Relaxed structures: Fd-3m CoAl2O4(100) on Fm-3m LiF(100)

1 cell of CoAl2O4(100) on 4 of LiF(100), with [01-1] along [011]; the film is strained by −1.7% and −1.7% in the plane and +1.9% along its normal. The learned potential PET-MAD placed the film on the substrate, for up to three pairs of terminations. DFT then relaxed up to 6 Å on each side of the interface, with the rest of the substrate held and the rest of the film rigid, and the same atoms of each slab alone.

The strained slab of Fd-3m CoAl2O4(100) alone (18 Al, 9 Co and 36 O atoms), relaxed in r2SCAN+rVV10:
63
Lattice="5.6093 0 0 0 5.6093 0 0 0 33.6" pbc="T T F"
O 2.656 5.475 7.212
O 5.405 3.976 7.73
Al 1.284 4.807 7.878
Co 4.097 5.426 8.355
O 1.309 1.704 9.359
Al 5.513 2.925 9.42
O 1.481 4.14 9.54
O 4.141 1.569 9.559
Al 2.719 2.777 9.776
O 4.08 4.087 9.82
Co 1.409 0.201 10.61
O 5.437 2.812 11.466
Al 4.231 1.403 11.635
O 2.93 2.757 11.589
Al 4.193 4.214 11.664
O 2.94 0.024 11.799
O 5.476 0.014 11.78
Co 1.329 2.819 12.684
O 4.228 1.284 13.569
O 4.194 4.361 13.57
Al 0.004 0.018 13.713
Al 2.808 0.018 13.711
O 1.424 1.284 13.855
O 1.389 4.361 13.855
Co 4.21 2.823 14.74
O 0.139 0.036 15.626
O 2.671 0.001 15.625
Al 1.405 1.42 15.768
Al 1.406 4.225 15.768
O 0.139 2.84 15.911
O 2.671 2.805 15.911
Co 4.208 0.018 16.796
O 1.389 1.557 17.681
O 1.423 4.088 17.681
Al 0.003 2.823 17.823
Al 2.808 2.823 17.824
O 4.194 1.556 17.966
O 4.229 4.089 17.966
Co 1.405 0.018 18.851
O 2.943 2.84 19.737
O 5.475 2.806 19.736
Al 4.21 1.42 19.88
Al 4.209 4.225 19.879
O 2.943 0.036 20.022
O 5.476 0 20.023
Co 1.406 2.753 20.895
O 4.214 1.283 21.808
O 4.215 4.356 21.794
Al 2.798 0.008 21.921
Al 5.598 0.039 21.94
O 1.339 4.348 21.994
O 1.395 1.253 22.102
Co 4.393 2.822 22.961
Al 1.361 4.14 23.801
O 2.669 5.501 23.759
O 2.726 2.909 24.048
O 0.163 5.567 24.04
Al 1.517 1.331 24.166
O 0.278 2.732 24.205
Co 4.036 5.46 25.199
Al 3.321 2.734 25.737
O 2.558 1.218 25.866
O 4.019 4.066 26.427

The interface (18 Al, 9 Co, 36 F, 36 Li and 36 O atoms), relaxed in r2SCAN+rVV10:
135
Lattice="5.6093 0 0 0 5.6093 0 0 0 50.4" pbc="T T F"
F 1.407 1.402 6.621
F 4.212 1.402 6.621
F 1.407 4.207 6.621
F 4.212 4.207 6.621
Li 0.002 2.803 6.704
Li 2.806 2.803 6.704
Li 0.002 5.607 6.704
Li 2.806 5.607 6.704
F 0.003 0 8.648
F 2.807 0 8.648
Li 1.407 1.404 8.637
Li 4.211 1.404 8.637
F 0.003 2.804 8.648
F 2.807 2.804 8.648
Li 1.407 4.209 8.637
Li 4.211 4.209 8.637
Li 0 0 10.637
Li 2.805 0 10.637
F 1.402 1.402 10.637
F 4.207 1.402 10.637
Li 0 2.805 10.637
Li 2.805 2.805 10.637
F 1.402 4.207 10.637
F 4.207 4.207 10.637
F 0 0 12.62
F 2.805 0 12.62
Li 1.402 1.402 12.62
Li 4.207 1.402 12.62
F 0 2.805 12.62
F 2.805 2.805 12.62
Li 1.402 4.207 12.62
Li 4.207 4.207 12.62
Li 0 0 14.603
Li 2.805 0 14.603
F 1.402 1.402 14.603
F 4.207 1.402 14.603
Li 0 2.805 14.603
Li 2.805 2.805 14.603
F 1.402 4.207 14.603
F 4.207 4.207 14.603
F 0 0 16.587
F 2.805 0 16.587
Li 1.402 1.402 16.587
Li 4.207 1.402 16.587
F 0 2.805 16.587
F 2.805 2.805 16.587
Li 1.402 4.207 16.587
Li 4.207 4.207 16.587
Li 2.804 0.006 18.593
Li 5.605 0.006 18.567
F 1.404 1.399 18.574
F 4.201 1.399 18.586
Li 2.804 2.799 18.567
Li 5.605 2.8 18.579
F 1.404 4.212 18.557
F 4.2 4.211 18.578
F 0.015 2.818 20.519
Li 1.386 4.198 20.466
Li 1.383 1.419 20.622
Li 4.222 1.423 20.574
F 2.778 2.817 20.575
Li 4.217 4.189 20.598
F 0.015 5.598 20.572
F 2.779 5.596 20.604
Li 5.538 0.054 22.446
Li 2.865 2.737 22.455
F 4.209 4.179 22.509
F 1.387 1.425 22.591
F 4.218 1.41 22.58
Li 2.896 0.063 22.764
F 1.338 4.236 22.998
Li 5.489 2.743 23.086
O 2.815 5.333 24.667
Al 1.453 4.302 24.853
O 0.152 3.174 24.986
Co 3.959 0.05 26.007
O 1.662 4.114 26.738
Al 0.183 2.832 26.769
O 1.625 1.68 26.88
O 4.375 1.601 27.055
O 4.362 4.122 27.118
Al 2.942 2.847 27.193
Co 1.657 0.091 27.92
O 0.081 2.865 28.839
Al 4.482 1.456 29.036
O 3.196 2.858 28.983
Al 4.473 4.268 29.029
O 0.128 0.054 29.15
O 3.199 0.062 29.159
Co 1.58 2.857 30.059
O 4.49 1.321 30.942
O 4.456 4.399 30.942
Al 0.266 0.056 31.085
Al 3.07 0.056 31.083
O 1.686 1.322 31.227
O 1.651 4.399 31.227
Co 4.472 2.86 32.112
O 2.933 0.039 32.997
O 0.401 0.073 32.998
Al 1.667 1.458 33.14
Al 1.668 4.262 33.14
O 2.933 2.843 33.283
O 0.401 2.878 33.282
Co 4.471 0.056 34.168
O 1.651 1.594 35.053
O 1.685 4.126 35.053
Al 0.265 2.86 35.195
Al 3.07 2.861 35.196
O 4.456 1.594 35.338
O 4.49 4.127 35.338
Co 1.667 0.056 36.223
O 0.128 2.844 37.108
O 3.206 2.878 37.109
Al 4.472 1.458 37.252
Al 4.471 4.262 37.251
O 0.128 0.038 37.395
O 3.205 0.073 37.394
Co 1.666 2.931 38.266
O 4.484 1.324 39.166
O 4.468 4.398 39.179
Al 0.25 0.029 39.312
Al 3.058 0.069 39.292
O 1.599 1.335 39.363
O 1.657 4.429 39.475
Co 4.656 2.861 40.333
O 2.931 0.181 41.131
Al 1.62 1.542 41.175
O 0.423 0.11 41.409
O 2.989 2.772 41.418
Al 1.78 4.351 41.537
O 0.54 2.95 41.579
Co 4.295 0.218 42.573
Al 3.587 2.95 43.104
O 2.82 4.463 43.238
O 4.287 1.621 43.794

The strained slab of Fd-3m CoAl2O4(100) alone (18 Al, 9 Co and 36 O atoms), relaxed in r2SCAN+rVV10:
63
Lattice="5.6093 0 0 0 5.6093 0 0 0 33.6" pbc="T T F"
O 2.903 5.502 7.216
O 0.042 4.004 7.733
Al 1.53 4.834 7.882
Co 4.344 5.455 8.359
O 1.556 1.733 9.364
Al 0.151 2.954 9.424
O 1.729 4.168 9.544
O 4.389 1.598 9.564
Al 2.967 2.806 9.78
O 4.328 4.115 9.825
Co 1.656 0.23 10.614
O 0.075 2.84 11.47
Al 4.478 1.431 11.639
O 3.178 2.786 11.593
Al 4.441 4.242 11.668
O 0.114 0.042 11.784
O 3.188 0.052 11.803
Co 1.577 2.847 12.688
O 4.475 1.312 13.573
O 4.441 4.39 13.574
Al 0.251 0.047 13.717
Al 3.055 0.047 13.715
O 1.671 1.313 13.859
O 1.636 4.39 13.859
Co 4.457 2.851 14.744
O 2.918 0.03 15.629
O 0.386 0.065 15.63
Al 1.652 1.449 15.772
Al 1.653 4.254 15.772
O 2.918 2.834 15.915
O 0.386 2.869 15.915
Co 4.456 0.047 16.8
O 1.637 1.585 17.685
O 1.671 4.117 17.685
Al 0.251 2.851 17.827
Al 3.056 2.852 17.828
O 4.441 1.585 17.97
O 4.476 4.118 17.97
Co 1.653 0.047 18.855
O 0.114 2.835 19.74
O 3.191 2.869 19.741
Al 4.458 1.449 19.884
Al 4.457 4.254 19.883
O 0.114 0.029 20.027
O 3.191 0.065 20.026
Co 1.652 2.922 20.898
O 4.469 1.316 21.799
O 4.454 4.39 21.811
Al 0.236 0.02 21.944
Al 3.044 0.061 21.924
O 1.584 1.326 21.995
O 1.643 4.42 22.107
Co 4.641 2.852 22.965
O 2.916 0.173 23.763
Al 1.606 1.533 23.807
O 0.408 0.101 24.041
O 2.974 2.763 24.05
O 0.525 2.941 24.211
Al 1.766 4.342 24.169
Co 4.28 0.21 25.205
Al 3.572 2.941 25.736
O 2.806 4.454 25.87
O 4.273 1.612 26.426
